Relaxed structures: R-3m B6As(10-11) on Fm-3m PbS(110)

2 cells of B6As(10-11) on 2 of PbS(110), with [1-210] along [001]; the film is strained by −3.0% and −3.1% in the plane and +1.4% along its normal. The learned potential PET-MAD placed the film on the substrate, for up to three pairs of terminations. DFT then relaxed up to 6 Å on each side of the interface, with the rest of the substrate held and the rest of the film rigid, and the same atoms of each slab alone.

The interface (16 As, 96 B, 22 Pb and 22 S atoms), relaxed in r2SCAN+rVV10:
156
Lattice="0 5.9444 0 -8.4066 0 0 0 0 56" pbc="T T F"
Pb -8.405 0.223 7.233
Pb -4.202 0.223 7.233
S -4.206 2.885 7.308
S -0.003 2.885 7.308
S -6.305 0.034 9.082
S -2.101 0.034 9.082
Pb -6.307 3.016 9.15
Pb -2.104 3.016 9.15
Pb -4.205 0.081 11.453
Pb -0.002 0.081 11.453
S -8.404 2.871 11.481
S -4.201 2.871 11.481
S -6.305 0 13.476
S -2.102 0 13.476
Pb -6.305 2.972 13.476
Pb -2.102 2.972 13.476
Pb -4.203 0 15.577
Pb 0 0 15.577
S -4.203 2.972 15.577
S 0 2.972 15.577
S -6.305 0 17.679
S -2.102 0 17.679
Pb -6.305 2.972 17.679
Pb -2.102 2.972 17.679
Pb -4.203 0 19.781
Pb 0 0 19.781
S -4.203 2.972 19.781
S 0 2.972 19.781
S -6.305 0 21.882
S -2.102 0 21.882
Pb -6.305 2.972 21.882
Pb -2.102 2.972 21.882
Pb -4.182 0.055 24.13
Pb -0.03 0.057 24.134
S -4.178 3.077 24.086
S -0.039 3.085 24.086
Pb -6.314 2.922 25.905
S -6.305 0.22 26.037
Pb -2.117 2.981 26.041
S -2.105 0.249 26.056
Pb -8.224 4.447 28.3
Pb -4.43 4.438 28.255
S -4.235 1.444 28.921
S -0.012 1.443 28.869
As -2.133 4.467 29.719
As -6.322 1.492 29.975
B -1.161 1.486 30.432
B -5.424 4.476 30.433
B -3.063 1.487 30.486
B -7.237 4.475 30.5
B -2.116 0.094 30.968
B -2.114 2.886 30.955
B -6.325 3.143 31.029
B -6.324 5.802 31.044
B -0.64 0.552 31.842
B -0.639 2.436 31.835
B -4.825 3.543 31.838
B -4.826 5.394 31.845
B -3.561 0.573 31.923
B -3.56 2.417 31.915
B -7.782 3.561 31.937
B -7.78 5.377 31.944
B -2.09 0.129 32.729
B -2.089 2.863 32.72
B -6.292 3.109 32.759
B -6.29 5.826 32.768
B -1.186 1.497 33.211
B -5.377 4.466 33.231
B -2.935 1.497 33.446
B -7.14 4.468 33.47
As -6.301 1.497 33.868
As -2.09 4.466 33.852
As -0.04 1.498 34.814
As -4.226 4.469 34.821
B -3.387 1.497 35.196
B -7.59 4.469 35.196
B -5.141 1.499 35.463
B -0.938 4.471 35.463
B -4.23 0.138 35.92
B -4.24 2.858 35.922
B -0.027 3.11 35.92
B -0.037 5.83 35.922
B -2.741 0.575 36.71
B -2.745 2.418 36.708
B -6.945 3.547 36.71
B -6.948 5.39 36.708
B -5.683 0.573 36.862
B -5.689 2.417 36.862
B -1.479 3.545 36.862
B -1.486 5.389 36.862
B -4.186 0.135 37.65
B -4.198 2.855 37.65
B -8.389 3.107 37.65
B -8.401 5.827 37.65
B -3.289 1.495 38.11
B -7.493 4.468 38.11
B -5.045 1.495 38.374
B -0.842 4.467 38.374
As -8.392 1.495 38.765
As -4.189 4.468 38.765
As -2.139 1.497 39.718
As -6.342 4.469 39.718
B -5.491 1.497 40.109
B -1.287 4.469 40.109
B -7.245 1.499 40.376
B -3.042 4.471 40.376
B -6.334 0.138 40.833
B -6.345 2.858 40.834
B -2.131 3.11 40.833
B -2.141 5.83 40.834
B -4.846 0.575 41.623
B -4.849 2.418 41.62
B -0.642 3.547 41.623
B -0.645 5.39 41.62
B -7.787 0.573 41.775
B -7.793 2.417 41.775
B -3.583 3.545 41.775
B -3.59 5.389 41.775
B -6.29 0.135 42.563
B -6.302 2.855 42.563
B -2.087 3.107 42.563
B -2.099 5.827 42.563
B -5.394 1.495 43.023
B -1.19 4.468 43.023
B -7.15 1.495 43.287
B -2.946 4.467 43.287
As -2.089 1.495 43.678
As -6.293 4.468 43.678
As -4.238 1.498 44.615
As -0.035 4.47 44.615
B -7.608 1.498 45.034
B -3.405 4.47 45.034
B -0.942 1.498 45.285
B -5.146 4.47 45.285
B -0.043 0.12 45.747
B -0.043 2.876 45.747
B -4.246 3.092 45.747
B -4.246 5.848 45.747
B -6.976 0.596 46.544
B -6.975 2.4 46.546
B -2.773 3.568 46.544
B -2.772 5.373 46.546
B -1.495 0.506 46.636
B -1.496 2.487 46.634
B -5.698 3.478 46.636
B -5.7 5.459 46.634
B -0.012 0.051 47.535
B -0.011 2.942 47.534
B -4.215 3.023 47.535
B -4.215 5.914 47.534
B -7.677 1.498 47.843
B -3.474 4.47 47.843
B -1.009 1.496 47.986
B -5.212 4.469 47.986
As -3.593 1.495 48.804
As -7.796 4.467 48.804

The strained slab of R-3m B6As(10-11) alone (16 As and 96 B atoms), relaxed in r2SCAN+rVV10:
112
Lattice="0 5.9444 0 -8.4066 0 0 0 0 33.6" pbc="T T F"
As -7.23 1.573 7.224
As -1.184 4.545 7.239
B -2.569 1.573 8.113
B -0.802 1.573 8.142
B -5.866 4.545 8.077
B -7.621 4.545 8.194
B -6.603 0.054 8.481
B -1.839 0.121 8.47
B -1.84 3.024 8.47
B -6.603 3.092 8.481
B -4.904 3.569 9.145
B -4.904 5.522 9.145
B -3.512 0.623 9.229
B -3.512 2.523 9.229
B -0.601 0.64 9.609
B -0.601 2.505 9.608
B -7.8 3.639 9.693
B -7.8 5.451 9.693
B -6.248 3.165 10.245
B -6.248 5.926 10.244
B -2.139 0.195 10.256
B -2.139 2.951 10.255
B -5.303 4.545 10.629
B -3.015 1.573 10.923
B -1.305 1.573 10.851
B -7.036 4.545 11.03
As -6.276 1.573 11.382
As -2.117 4.545 11.388
As -4.239 4.546 12.311
As -0.04 1.574 12.355
B -3.387 1.573 12.717
B -7.591 4.545 12.717
B -5.142 1.575 12.985
B -0.938 4.547 12.985
B -4.231 0.214 13.442
B -4.241 2.934 13.443
B -0.028 3.186 13.442
B -0.038 5.906 13.443
B -2.742 0.651 14.231
B -2.745 2.494 14.229
B -6.945 3.623 14.231
B -6.949 5.466 14.229
B -5.683 0.648 14.383
B -5.689 2.493 14.384
B -1.48 3.621 14.383
B -1.486 5.465 14.384
B -4.187 0.211 15.172
B -4.199 2.931 15.172
B -8.39 3.183 15.172
B -8.402 5.903 15.172
B -3.29 1.571 15.631
B -7.493 4.543 15.631
B -5.046 1.571 15.896
B -0.843 4.543 15.896
As -8.393 1.571 16.287
As -4.189 4.544 16.287
As -2.14 1.573 17.239
As -6.343 4.545 17.239
B -5.491 1.573 17.63
B -1.288 4.545 17.63
B -7.246 1.575 17.898
B -3.042 4.547 17.898
B -6.335 0.214 18.355
B -6.345 2.934 18.356
B -2.132 3.186 18.355
B -2.142 5.906 18.356
B -4.846 0.651 19.144
B -4.849 2.494 19.142
B -0.643 3.623 19.144
B -0.646 5.466 19.142
B -7.787 0.648 19.296
B -7.793 2.493 19.297
B -3.584 3.621 19.296
B -3.59 5.465 19.297
B -6.291 0.211 20.085
B -6.303 2.931 20.085
B -2.088 3.183 20.085
B -2.099 5.903 20.085
B -5.394 1.571 20.544
B -1.191 4.543 20.544
B -7.15 1.571 20.808
B -2.947 4.543 20.808
As -2.09 1.571 21.199
As -6.293 4.544 21.199
As -4.239 1.574 22.137
As -0.035 4.546 22.137
B -7.609 1.574 22.555
B -3.406 4.546 22.555
B -0.943 1.574 22.806
B -5.146 4.546 22.806
B -0.043 0.196 23.269
B -0.043 2.952 23.269
B -4.246 3.168 23.269
B -4.247 5.924 23.269
B -6.976 0.672 24.066
B -6.976 2.476 24.067
B -2.773 3.644 24.066
B -2.772 5.449 24.067
B -1.496 0.582 24.157
B -1.497 2.563 24.156
B -5.699 3.554 24.157
B -5.7 5.535 24.156
B -4.215 0.046 25.056
B -0.012 0.127 25.056
B -0.012 3.018 25.056
B -4.215 3.099 25.056
B -7.677 1.574 25.364
B -3.474 4.546 25.364
B -1.01 1.572 25.507
B -5.213 4.545 25.507
As -3.594 1.571 26.326
As -7.797 4.543 26.326
